Relaxed structures: P63/mcm Y5Si3(0001) on P4/mmm TiAlN2(001) [rock salt (100)]

2 cells of Y5Si3(0001) on 15 of TiAlN2(001), with [11-20] along [100]; the film is strained by +4.0% and +0.0% in the plane and −1.2% along its normal. The learned potential PET-MAD placed the film on the substrate, for up to three pairs of terminations. DFT then relaxed up to 6 Å on each side of the interface, with the rest of the substrate held and the rest of the film rigid, and the same atoms of each slab alone.

The interface (45 Al, 90 N, 24 Si, 45 Ti and 40 Y atoms), relaxed in r2SCAN+rVV10:
244
Lattice="8.7701 0 0 0 14.6169 0 0 0 38.4" pbc="T T F"
N 1.457 1.462 7.366
N 4.38 1.462 7.366
N 7.304 1.462 7.366
N 1.457 4.385 7.366
N 4.38 4.385 7.366
N 7.304 4.385 7.366
N 1.457 7.309 7.366
N 4.38 7.309 7.366
N 7.304 7.309 7.366
N 1.457 10.232 7.366
N 4.38 10.232 7.366
N 7.304 10.232 7.366
N 1.457 13.156 7.366
N 4.38 13.156 7.366
N 7.304 13.156 7.366
Al 0 0.003 7.453
Al 2.923 0.003 7.453
Al 5.846 0.003 7.453
Al 0 2.926 7.453
Al 2.923 2.926 7.453
Al 5.846 2.926 7.453
Al 0 5.849 7.453
Al 2.923 5.849 7.453
Al 5.846 5.849 7.453
Al 0 8.773 7.453
Al 2.923 8.773 7.453
Al 5.846 8.773 7.453
Al 0 11.696 7.453
Al 2.923 11.696 7.453
Al 5.846 11.696 7.453
N -0.001 0 9.531
N 2.923 0 9.531
N 5.846 0 9.531
Ti 1.461 1.462 9.525
Ti 4.385 1.462 9.525
Ti 7.308 1.462 9.525
N -0.001 2.923 9.531
N 2.923 2.923 9.531
N 5.846 2.923 9.531
Ti 1.461 4.385 9.525
Ti 4.385 4.385 9.525
Ti 7.308 4.385 9.525
N -0.001 5.846 9.531
N 2.923 5.846 9.531
N 5.846 5.846 9.531
Ti 1.461 7.308 9.525
Ti 4.385 7.308 9.525
Ti 7.308 7.308 9.525
N -0.001 8.77 9.531
N 2.923 8.77 9.531
N 5.846 8.77 9.531
Ti 1.461 10.232 9.525
Ti 4.385 10.232 9.525
Ti 7.308 10.232 9.525
N -0.001 11.693 9.531
N 2.923 11.693 9.531
N 5.846 11.693 9.531
Ti 1.461 13.155 9.525
Ti 4.385 13.155 9.525
Ti 7.308 13.155 9.525
Al 0 0 11.609
Al 2.923 0 11.609
Al 5.847 0 11.609
N 1.462 1.462 11.609
N 4.385 1.462 11.609
N 7.308 1.462 11.609
Al 0 2.923 11.609
Al 2.923 2.923 11.609
Al 5.847 2.923 11.609
N 1.462 4.385 11.609
N 4.385 4.385 11.609
N 7.308 4.385 11.609
Al 0 5.847 11.609
Al 2.923 5.847 11.609
Al 5.847 5.847 11.609
N 1.462 7.308 11.609
N 4.385 7.308 11.609
N 7.308 7.308 11.609
Al 0 8.77 11.609
Al 2.923 8.77 11.609
Al 5.847 8.77 11.609
N 1.462 10.232 11.609
N 4.385 10.232 11.609
N 7.308 10.232 11.609
Al 0 11.694 11.609
Al 2.923 11.694 11.609
Al 5.847 11.694 11.609
N 1.462 13.155 11.609
N 4.385 13.155 11.609
N 7.308 13.155 11.609
N 5.846 -0.001 13.687
Ti 7.313 1.447 13.711
Ti 1.432 1.466 13.711
Ti 4.398 1.456 13.708
N 2.922 2.91 13.689
N 5.853 2.92 13.684
N 8.768 2.917 13.671
Ti 1.467 4.382 13.702
Ti 4.38 4.375 13.699
Ti 7.323 4.361 13.705
N 2.928 5.847 13.68
N 5.858 5.847 13.688
N 8.768 5.847 13.684
Ti 1.467 7.311 13.702
Ti 4.38 7.317 13.699
Ti 7.323 7.332 13.705
N 2.922 8.783 13.689
N 5.853 8.773 13.684
N 8.768 8.776 13.671
Ti 1.432 10.227 13.711
Ti 4.398 10.238 13.708
Ti 7.313 10.246 13.711
N 2.913 11.696 13.71
N 5.846 11.694 13.686
N 8.764 11.698 13.687
Ti 1.436 13.155 13.724
Ti 4.399 13.155 13.729
Ti 7.294 13.155 13.725
N 2.913 14.614 13.71
N 8.764 14.613 13.688
Al 5.855 5.846 15.748
Al 2.893 0.011 15.806
N 1.424 1.477 15.815
N 4.412 1.465 15.784
N 7.311 1.452 15.823
Al 2.917 2.915 15.78
Al 5.885 2.905 15.845
N 1.476 4.383 15.763
N 4.388 4.381 15.758
N 7.335 4.359 15.772
Al 0.009 5.847 15.784
Al 2.956 5.846 15.799
N 1.477 7.31 15.762
N 4.387 7.312 15.758
N 7.335 7.335 15.772
Al 2.916 8.778 15.78
Al 5.885 8.788 15.844
N 1.423 10.216 15.815
N 4.412 10.228 15.784
N 7.312 10.241 15.823
Al 2.893 11.682 15.806
N 1.419 13.155 15.799
N 4.393 13.155 15.798
N 7.269 13.155 15.832
Al 5.843 0.019 15.894
Al 8.744 0.015 15.924
Al 8.756 2.897 15.906
Al 8.756 8.797 15.906
Al 5.843 11.675 15.894
Al 8.744 11.678 15.925
N 2.89 0.043 17.725
N 2.931 2.932 17.712
N 0.031 5.847 17.717
N 5.841 5.846 17.66
N 2.931 8.761 17.712
N 2.89 11.649 17.724
N 5.874 2.948 17.838
N 2.972 5.846 17.834
N 5.874 8.745 17.838
N 5.791 0.036 17.941
Ti 4.354 1.493 17.924
Ti 1.522 4.423 17.89
Ti 4.433 4.391 17.918
Ti 1.523 7.27 17.889
Ti 4.433 7.302 17.918
Ti 4.354 10.2 17.923
N 5.791 11.656 17.941
N 8.759 11.709 17.922
N 8.759 14.601 17.921
N 0.007 2.973 17.952
Ti 7.278 4.44 17.959
Ti 7.278 7.252 17.958
N 0.007 8.72 17.952
Ti 1.528 13.155 17.968
Ti 4.283 13.155 17.973
Ti 7.179 13.155 17.989
Ti 1.459 1.463 18.104
Ti 1.459 10.23 18.106
Ti 7.308 1.495 18.251
Ti 7.308 10.198 18.251
Si 3.01 3.051 19.84
Si 3.01 8.64 19.842
Y 3.288 5.845 20.435
Si 6.849 5.844 20.405
Si 2.845 13.152 20.413
Y 5.319 0.121 20.505
Y 0.274 3.878 20.518
Y 0.273 7.808 20.518
Y 5.319 11.569 20.505
Y 8.555 13.151 20.557
Si 7.784 1.355 20.825
Si 7.783 10.332 20.824
Y 5.614 3.37 21.298
Y 5.614 8.319 21.298
Y 1.9 1.065 21.634
Y 1.899 10.623 21.636
Si 4.968 5.843 23.249
Si 4.323 1.422 23.347
Si 8.68 2.933 23.345
Y 8.116 5.844 23.318
Si 8.681 8.753 23.348
Si 4.323 10.266 23.345
Si 0.739 13.151 23.378
Y 3.804 13.152 23.409
Y 7.116 0.344 23.472
Y 2.651 4.038 23.491
Y 2.65 7.649 23.49
Y 7.117 11.341 23.473
Y 1.616 0.957 24.899
Y 6.006 3.421 24.901
Y 6.001 8.266 24.899
Y 1.621 10.729 24.901
Y 4.924 0.338 26.443
Y 0.538 4.038 26.444
Y 3.782 5.842 26.431
Y 0.539 7.646 26.443
Y 4.923 11.347 26.444
Y 8.167 13.151 26.431
Si 7.696 1.38 26.5
Si 3.31 2.997 26.496
Si 7.004 5.844 26.499
Si 3.311 8.689 26.5
Si 7.696 10.306 26.496
Si 2.619 13.152 26.499
Y 1.615 0.96 28.039
Y 5.994 3.415 28.04
Y 6.001 8.268 28.039
Y 1.609 10.724 28.04
Y 7.086 0.344 29.426
Y 2.7 4.037 29.423
Y 2.701 7.653 29.426
Y 7.085 11.346 29.423
Y 8.212 5.844 29.46
Y 3.827 13.152 29.46
Si 4.245 1.466 29.737
Si 8.631 2.911 29.725
Si 5.118 5.841 29.701
Si 8.63 8.775 29.737
Si 4.246 10.22 29.725
Si 0.733 13.15 29.701
Y 1.61 0.966 31.125
Y 6.006 3.417 31.126
Y 5.995 8.274 31.125
Y 1.621 10.726 31.126

The strained slab of P63/mcm Y5Si3(0001) alone (24 Si and 40 Y atoms), relaxed in r2SCAN+rVV10:
64
Lattice="8.7701 0 0 0 14.6169 0 0 0 24" pbc="T T F"
Y 4.807 0.475 6.626
Y 0.422 3.901 6.626
Y 3.9 5.842 6.588
Si 7.082 5.842 6.637
Y 0.422 7.784 6.626
Y 4.807 11.209 6.626
Si 2.697 13.15 6.637
Y 8.285 13.15 6.588
Si 7.597 1.29 6.69
Si 3.212 3.085 6.691
Si 3.212 8.599 6.69
Si 7.597 10.393 6.691
Y 1.57 0.933 7.834
Y 5.956 3.442 7.835
Y 5.955 8.241 7.834
Y 1.571 10.751 7.835
Y 7.04 0.349 9.59
Si 4.261 1.412 9.597
Si 8.646 2.963 9.595
Y 2.656 4.025 9.591
Si 5.008 5.842 9.591
Y 8.178 5.842 9.584
Y 2.655 7.658 9.59
Si 8.646 8.72 9.597
Si 4.261 10.272 9.595
Y 7.041 11.334 9.591
Si 0.623 13.15 9.591
Y 3.793 13.15 9.584
Y 1.579 0.956 11.157
Y 5.969 3.42 11.159
Y 5.964 8.264 11.157
Y 1.584 10.728 11.159
Y 4.887 0.336 12.701
Y 0.5 4.037 12.702
Y 3.745 5.841 12.688
Y 0.502 7.644 12.701
Y 4.885 11.345 12.702
Y 8.13 13.149 12.688
Si 7.659 1.379 12.758
Si 3.273 2.996 12.754
Si 6.966 5.842 12.756
Si 3.274 8.687 12.758
Si 7.658 10.305 12.754
Si 2.581 13.151 12.756
Y 1.578 0.958 14.296
Y 5.957 3.414 14.298
Y 5.963 8.267 14.296
Y 1.572 10.722 14.298
Y 7.048 0.343 15.683
Y 2.663 4.036 15.68
Y 8.175 5.842 15.718
Y 2.663 7.651 15.683
Y 7.048 11.344 15.68
Y 3.79 13.151 15.718
Si 4.208 1.465 15.995
Si 8.594 2.91 15.982
Si 5.081 5.84 15.959
Si 8.593 8.773 15.995
Si 4.209 10.218 15.982
Si 0.696 13.148 15.959
Y 1.572 0.964 17.382
Y 5.969 3.416 17.383
Y 5.957 8.273 17.382
Y 1.584 10.724 17.383

The interface (45 Al, 90 N, 24 Si, 45 Ti and 40 Y atoms), relaxed in r2SCAN+rVV10:
244
Lattice="8.7701 0 0 0 14.6169 0 0 0 38.4" pbc="T T F"
N 2.918 0 7.426
N 5.842 0 7.426
N 8.765 0 7.426
N 2.918 2.923 7.426
N 5.842 2.923 7.426
N 8.765 2.923 7.426
N 2.918 5.846 7.426
N 5.842 5.846 7.426
N 8.765 5.846 7.426
N 2.918 8.77 7.426
N 5.842 8.77 7.426
N 8.765 8.77 7.426
N 2.918 11.693 7.426
N 5.842 11.693 7.426
N 8.765 11.693 7.426
Ti 1.457 1.46 7.476
Ti 4.38 1.46 7.476
Ti 7.303 1.46 7.476
Ti 1.457 4.384 7.476
Ti 4.38 4.384 7.476
Ti 7.303 4.384 7.476
Ti 1.457 7.307 7.476
Ti 4.38 7.307 7.476
Ti 7.303 7.307 7.476
Ti 1.457 10.23 7.476
Ti 4.38 10.23 7.476
Ti 7.303 10.23 7.476
Ti 1.457 13.154 7.476
Ti 4.38 13.154 7.476
Ti 7.303 13.154 7.476
Al 0 0 9.483
Al 2.924 0 9.483
Al 5.847 0 9.483
N 1.46 1.462 9.483
N 4.384 1.462 9.483
N 7.307 1.462 9.483
Al 0 2.923 9.483
Al 2.924 2.923 9.483
Al 5.847 2.923 9.483
N 1.46 4.385 9.483
N 4.384 4.385 9.483
N 7.307 4.385 9.483
Al 0 5.847 9.483
Al 2.924 5.847 9.483
Al 5.847 5.847 9.483
N 1.46 7.308 9.483
N 4.384 7.308 9.483
N 7.307 7.308 9.483
Al 0 8.77 9.483
Al 2.924 8.77 9.483
Al 5.847 8.77 9.483
N 1.46 10.232 9.483
N 4.384 10.232 9.483
N 7.307 10.232 9.483
Al 0 11.694 9.483
Al 2.924 11.694 9.483
Al 5.847 11.694 9.483
N 1.46 13.155 9.483
N 4.384 13.155 9.483
N 7.307 13.155 9.483
N 0 0 11.563
N 2.923 0 11.563
N 5.847 0 11.563
Ti 1.462 1.462 11.563
Ti 4.385 1.462 11.563
Ti 7.308 1.462 11.563
N 0 2.923 11.563
N 2.923 2.923 11.563
N 5.847 2.923 11.563
Ti 1.462 4.385 11.563
Ti 4.385 4.385 11.563
Ti 7.308 4.385 11.563
N 0 5.847 11.563
N 2.923 5.847 11.563
N 5.847 5.847 11.563
Ti 1.462 7.308 11.563
Ti 4.385 7.308 11.563
Ti 7.308 7.308 11.563
N 0 8.77 11.563
N 2.923 8.77 11.563
N 5.847 8.77 11.563
Ti 1.462 10.232 11.563
Ti 4.385 10.232 11.563
Ti 7.308 10.232 11.563
N 0 11.694 11.563
N 2.923 11.694 11.563
N 5.847 11.694 11.563
Ti 1.462 13.155 11.563
Ti 4.385 13.155 11.563
Ti 7.308 13.155 11.563
N 4.389 1.456 13.648
N 7.316 1.471 13.644
N 4.377 4.389 13.642
N 4.377 7.304 13.642
N 4.389 10.238 13.648
N 7.316 10.222 13.644
N 7.327 13.155 13.624
Al 0.024 0.012 13.671
Al 2.925 0.001 13.683
Al 5.855 0.011 13.661
N 1.466 1.452 13.658
Al 0.005 2.938 13.682
Al 2.901 2.926 13.667
Al 5.851 2.932 13.681
N 1.44 4.402 13.668
N 7.302 4.396 13.674
Al 2.886 5.847 13.691
Al 5.841 5.847 13.7
Al 8.763 5.847 13.707
N 1.44 7.291 13.668
N 7.302 7.298 13.674
Al 0.005 8.755 13.682
Al 2.901 8.768 13.666
Al 5.851 8.762 13.681
N 1.466 10.241 13.658
Al 0.025 11.681 13.671
Al 2.925 11.692 13.683
Al 5.855 11.682 13.662
N 1.48 13.155 13.652
N 4.387 13.155 13.652
N 2.905 2.915 15.649
N 2.905 8.778 15.649
N 0.026 0.001 15.716
N 5.873 0.013 15.68
N 0 2.926 15.706
N 5.84 2.92 15.724
N 5.813 5.847 15.75
N 0 8.768 15.707
N 5.84 8.774 15.724
N 0.026 11.692 15.716
N 5.873 11.68 15.679
Ti 7.317 13.156 15.733
N 2.94 -0.001 15.765
Ti 4.368 1.467 15.773
Ti 7.353 1.461 15.788
Ti 4.33 4.368 15.783
N 2.89 5.846 15.756
Ti 4.329 7.326 15.783
Ti 4.368 10.226 15.773
Ti 7.353 10.233 15.787
N 2.94 11.694 15.765
Ti 1.482 13.155 15.802
Ti 4.455 13.155 15.789
Ti 1.466 1.501 15.86
Ti 1.436 4.349 15.9
Ti 7.304 4.373 15.855
N 8.746 5.847 15.85
Ti 1.436 7.344 15.9
Ti 7.304 7.321 15.854
Ti 1.467 10.192 15.861
N 7.33 13.155 17.719
N 7.346 1.432 17.833
N 4.459 1.454 17.797
Al 5.81 2.887 17.775
N 4.316 4.325 17.774
N 4.314 7.369 17.774
Al 5.808 8.807 17.774
N 4.463 10.243 17.796
N 7.346 10.262 17.832
N 1.518 13.154 17.83
N 4.499 13.156 17.83
N 7.16 4.322 17.906
N 1.463 4.399 17.945
Al 2.92 5.844 17.915
N 1.462 7.291 17.946
N 7.161 7.373 17.906
Al 3.01 11.725 17.863
Al 3.009 14.583 17.864
N 1.476 1.4 17.951
Al 5.642 5.847 17.967
Al 8.536 5.848 18.023
N 1.476 10.294 17.951
Al 5.973 11.699 17.975
Al 8.75 11.754 17.959
Al 5.973 14.611 17.976
Al 8.751 14.557 17.96
Al 8.766 2.849 18.303
Al 8.764 8.848 18.302
Al 2.862 3.006 18.358
Al 2.858 8.68 18.367
Si 4.499 1.364 19.753
Si 4.5 10.331 19.753
Y 4.639 13.156 20.348
Y 1.714 0.509 20.448
Y 6.703 4.232 20.388
Y 6.703 7.464 20.387
Y 1.714 11.188 20.446
Si 8.32 13.157 20.448
Y 1.232 5.848 20.486
Si 4.251 5.849 20.481
Si 0.389 2.999 20.8
Si 0.39 8.697 20.799
Y 6.968 0.941 21.318
Y 6.969 10.755 21.32
Y 3.338 3.249 21.621
Y 3.338 8.447 21.622
Si 5.755 2.944 23.347
Si 2.177 5.847 23.347
Si 5.756 8.752 23.349
Y 0.827 13.157 23.321
Si 6.415 13.156 23.279
Si 1.385 1.431 23.405
Y 8.559 4.025 23.432
Y 5.268 5.848 23.39
Y 8.557 7.669 23.431
Si 1.383 10.265 23.401
Y 4.083 0.329 23.518
Y 4.083 11.366 23.518
Y 7.446 0.962 24.901
Y 3.066 3.426 24.904
Y 3.061 8.27 24.901
Y 7.451 10.734 24.904
Y 1.984 0.342 26.445
Y 6.367 4.043 26.446
Y 0.842 5.847 26.433
Y 6.369 7.651 26.445
Y 1.982 11.351 26.446
Y 5.227 13.155 26.433
Si 4.756 1.385 26.502
Si 0.37 3.002 26.499
Si 4.063 5.848 26.501
Si 0.371 8.694 26.502
Si 4.755 10.31 26.499
Si 8.448 13.157 26.501
Y 7.445 0.964 28.041
Y 3.053 3.42 28.042
Y 3.06 8.273 28.041
Y 7.438 10.728 28.042
Y 4.145 0.349 29.428
Y 8.53 4.042 29.425
Y 8.53 7.657 29.428
Y 4.145 11.351 29.425
Y 5.271 5.849 29.463
Y 0.886 13.157 29.463
Si 1.304 1.471 29.74
Si 5.691 2.916 29.727
Si 2.178 5.846 29.703
Si 5.69 8.779 29.74
Si 1.306 10.224 29.727
Si 6.563 13.154 29.703
Y 7.439 0.97 31.127
Y 3.066 3.422 31.128
Y 3.054 8.279 31.127
Y 7.451 10.73 31.128

The interface (45 Al, 90 N, 24 Si, 45 Ti and 40 Y atoms), relaxed in r2SCAN+rVV10:
244
Lattice="8.7701 0 0 0 14.6169 0 0 0 38.4" pbc="T T F"
N 1.457 1.462 7.047
N 4.38 1.462 7.047
N 7.304 1.462 7.047
N 1.457 4.385 7.047
N 4.38 4.385 7.047
N 7.304 4.385 7.047
N 1.457 7.309 7.047
N 4.38 7.309 7.047
N 7.304 7.309 7.047
N 1.457 10.232 7.047
N 4.38 10.232 7.047
N 7.304 10.232 7.047
N 1.457 13.156 7.047
N 4.38 13.156 7.047
N 7.304 13.156 7.047
Al 0 0.003 7.133
Al 2.923 0.003 7.133
Al 5.846 0.003 7.133
Al 0 2.926 7.133
Al 2.923 2.926 7.133
Al 5.846 2.926 7.133
Al 0 5.849 7.133
Al 2.923 5.849 7.133
Al 5.846 5.849 7.133
Al 0 8.773 7.133
Al 2.923 8.773 7.133
Al 5.846 8.773 7.133
Al 0 11.696 7.133
Al 2.923 11.696 7.133
Al 5.846 11.696 7.133
N -0.001 0 9.211
N 2.923 0 9.211
N 5.846 0 9.211
Ti 1.461 1.462 9.205
Ti 4.385 1.462 9.205
Ti 7.308 1.462 9.205
N -0.001 2.923 9.211
N 2.923 2.923 9.211
N 5.846 2.923 9.211
Ti 1.461 4.385 9.205
Ti 4.385 4.385 9.205
Ti 7.308 4.385 9.205
N -0.001 5.846 9.211
N 2.923 5.846 9.211
N 5.846 5.846 9.211
Ti 1.461 7.308 9.205
Ti 4.385 7.308 9.205
Ti 7.308 7.308 9.205
N -0.001 8.77 9.211
N 2.923 8.77 9.211
N 5.846 8.77 9.211
Ti 1.461 10.232 9.205
Ti 4.385 10.232 9.205
Ti 7.308 10.232 9.205
N -0.001 11.693 9.211
N 2.923 11.693 9.211
N 5.846 11.693 9.211
Ti 1.461 13.155 9.205
Ti 4.385 13.155 9.205
Ti 7.308 13.155 9.205
Al 0 0 11.289
Al 2.923 0 11.289
Al 5.847 0 11.289
N 1.462 1.462 11.289
N 4.385 1.462 11.289
N 7.308 1.462 11.289
Al 0 2.923 11.289
Al 2.923 2.923 11.289
Al 5.847 2.923 11.289
N 1.462 4.385 11.289
N 4.385 4.385 11.289
N 7.308 4.385 11.289
Al 0 5.847 11.289
Al 2.923 5.847 11.289
Al 5.847 5.847 11.289
N 1.462 7.308 11.289
N 4.385 7.308 11.289
N 7.308 7.308 11.289
Al 0 8.77 11.289
Al 2.923 8.77 11.289
Al 5.847 8.77 11.289
N 1.462 10.232 11.289
N 4.385 10.232 11.289
N 7.308 10.232 11.289
Al 0 11.694 11.289
Al 2.923 11.694 11.289
Al 5.847 11.694 11.289
N 1.462 13.155 11.289
N 4.385 13.155 11.289
N 7.308 13.155 11.289
N 0.002 8.768 13.335
Ti 1.467 1.452 13.379
Ti 4.39 1.45 13.382
Ti 7.308 1.453 13.39
N 0.006 2.923 13.365
N 2.919 2.929 13.364
N 5.849 2.929 13.37
Ti 1.45 4.407 13.376
Ti 4.375 4.395 13.389
Ti 7.323 4.393 13.383
N 2.908 5.854 13.373
N 5.851 5.857 13.389
N 8.768 5.853 13.356
Ti 1.439 7.322 13.397
Ti 4.367 7.309 13.41
Ti 7.334 7.321 13.399
N 2.911 8.768 13.38
N 5.85 8.768 13.4
Ti 1.444 10.217 13.395
Ti 4.371 10.228 13.409
Ti 7.341 10.214 13.403
N 0.005 11.681 13.354
N 2.915 11.681 13.367
N 5.856 11.679 13.389
Ti 1.46 13.127 13.379
Ti 4.376 13.144 13.382
Ti 7.333 13.137 13.388
N 0.009 14.604 13.363
N 2.922 14.6 13.357
N 5.852 14.597 13.368
N 1.479 1.443 15.392
N 4.39 1.439 15.443
N 7.31 1.446 15.421
Al 5.846 2.924 15.432
Al 2.916 2.969 15.446
N 4.344 10.253 15.442
Al 0.017 2.952 15.506
N 1.453 4.403 15.48
N 4.359 4.382 15.464
N 7.325 4.373 15.467
Al 2.834 5.835 15.546
Al 5.877 5.853 15.466
N 4.338 7.288 15.45
N 7.337 7.313 15.521
N 7.351 10.207 15.514
Al 5.895 11.69 15.475
N 1.481 13.126 15.486
N 4.366 13.148 15.467
N 7.339 13.154 15.472
Al 2.94 14.538 15.489
Al 0.039 14.556 15.518
Al 5.84 14.572 15.461
Al 0.015 5.874 15.642
N 1.428 7.306 15.553
Al 2.85 8.772 15.589
Al 5.92 8.768 15.557
N 1.454 10.222 15.557
Al 2.865 11.721 15.557
Al 0.053 11.624 15.671
Al 8.755 8.771 15.753
Ti 1.613 1.454 17.374
N 2.941 2.92 17.422
N 5.834 2.921 17.43
N 5.831 5.787 17.398
Ti 4.394 10.378 17.436
N 5.868 11.72 17.392
N 0.034 0.026 17.494
N 2.955 0.003 17.538
Ti 7.169 1.438 17.471
Ti 4.436 1.469 17.506
N 0.01 2.862 17.476
Ti 4.351 7.134 17.478
N 5.803 8.771 17.486
N 5.863 14.589 17.478
Ti 4.379 4.327 17.561
Ti 7.276 4.331 17.575
N 8.738 5.766 17.633
N 2.944 8.771 17.55
N 0.018 11.704 17.646
Ti 7.354 13.13 17.57
N 2.891 5.8 17.706
Ti 4.426 13.219 17.744
N 8.708 8.754 17.839
N 2.945 11.729 17.802
Ti 1.45 4.324 17.931
Ti 7.197 7.241 17.89
Ti 1.449 7.352 17.955
Ti 7.226 10.241 18.002
Ti 1.502 10.194 18.062
Ti 1.479 13.198 18.064
Y 0.156 1.483 19.541
Y 4.657 8.808 19.55
Si 6.32 1.938 20.51
Si 5.805 6.427 20.478
Y 3.415 11.798 20.548
Y 2.74 6.192 20.569
Si 6.341 10.776 20.623
Y 3.464 0.756 20.689
Si 1.934 3.445 20.65
Y 8.079 8.313 20.666
Si 2.032 9.093 20.685
Si 1.14 13.656 20.702
Y 6.593 13.717 20.724
Y 8.146 4.783 20.769
Y 4.766 3.903 21.972
Y 0.199 11.226 21.969
Y 0.184 1.446 22.333
Y 4.735 8.714 22.334
Si 2.966 1.869 23.696
Y 1.393 4.495 23.748
Si 3.732 6.27 23.716
Y 1.366 8.115 23.688
Si 2.911 10.755 23.702
Y 2.462 13.602 23.717
Y 5.704 0.812 23.798
Si 7.314 3.494 23.776
Y 6.908 6.329 23.81
Si 7.391 9.198 23.764
Y 5.714 11.812 23.755
Si 8.029 13.593 23.776
Y 0.274 1.427 25.323
Y 4.664 3.891 25.325
Y 4.659 8.735 25.323
Y 0.279 11.199 25.325
Y 2.443 6.306 26.849
Y 6.828 13.614 26.849
Y 3.58 0.815 26.857
Si 6.385 1.826 26.899
Si 1.929 3.45 26.914
Y 7.965 4.5 26.868
Si 5.665 6.353 26.908
Y 7.965 8.123 26.857
Si 2 9.135 26.899
Si 6.315 10.758 26.914
Y 3.58 11.809 26.868
Si 1.28 13.662 26.908
Y 4.665 3.895 28.351
Y 0.28 11.204 28.351
Y 0.263 1.401 28.625
Y 4.648 8.71 28.625
Y 5.81 0.81 29.796
Y 1.333 4.416 29.807
Y 6.839 6.368 29.828
Y 1.425 8.118 29.796
Y 5.719 11.724 29.807
Y 2.454 13.676 29.828
Si 3.098 1.912 29.952
Si 7.207 3.521 29.971
Si 3.661 6.168 29.978
Si 7.483 9.22 29.952
Si 2.822 10.83 29.971
Si 8.046 13.477 29.978
Y 4.665 3.869 31.39
Y 0.28 11.177 31.39

The strained slab of P63/mcm Y5Si3(0001) alone (24 Si and 40 Y atoms), relaxed in r2SCAN+rVV10:
64
Lattice="8.7701 0 0 0 14.6169 0 0 0 25.6" pbc="T T F"
Y 0.284 1.337 6.653
Y 4.669 8.646 6.653
Si 6.51 1.659 8.082
Si 1.838 3.301 8.108
Si 5.671 6.335 8.093
Si 2.125 8.967 8.082
Si 6.223 10.609 8.108
Si 1.286 13.643 8.093
Y 3.584 0.811 8.302
Y 7.887 4.357 8.317
Y 2.564 6.14 8.283
Y 7.97 8.119 8.302
Y 3.502 11.665 8.317
Y 6.949 13.449 8.283
Y 4.69 3.787 9.515
Y 0.305 11.096 9.515
Y 0.285 1.312 9.755
Y 4.671 8.62 9.755
Y 5.758 0.706 11.248
Si 2.999 1.761 11.198
Si 7.327 3.363 11.222
Si 3.687 6.166 11.207
Y 1.373 8.015 11.248
Si 7.384 9.069 11.198
Si 2.942 10.671 11.222
Si 8.072 13.475 11.207
Y 1.363 4.378 11.267
Y 6.87 6.208 11.278
Y 5.748 11.687 11.267
Y 2.485 13.516 11.278
Y 0.281 1.315 12.803
Y 4.671 3.779 12.805
Y 4.666 8.624 12.803
Y 0.286 11.087 12.805
Y 3.587 0.703 14.337
Y 7.971 4.389 14.348
Y 2.449 6.194 14.329
Y 7.972 8.011 14.337
Y 3.586 11.697 14.348
Y 6.834 13.503 14.329
Si 6.391 1.715 14.379
Si 1.936 3.338 14.394
Si 5.671 6.241 14.388
Si 2.006 9.023 14.379
Si 6.321 10.646 14.394
Si 1.286 13.55 14.388
Y 4.672 3.784 15.831
Y 0.287 11.092 15.831
Y 0.269 1.289 16.105
Y 4.654 8.598 16.105
Y 5.816 0.698 17.275
Y 1.34 4.304 17.287
Y 6.846 6.256 17.308
Y 1.431 8.007 17.275
Y 5.725 11.612 17.287
Y 2.46 13.565 17.308
Si 3.104 1.8 17.431
Si 7.489 9.109 17.431
Si 7.214 3.41 17.451
Si 3.667 6.057 17.458
Si 2.829 10.718 17.451
Si 8.053 13.365 17.458
Y 4.671 3.757 18.87
Y 0.286 11.066 18.87
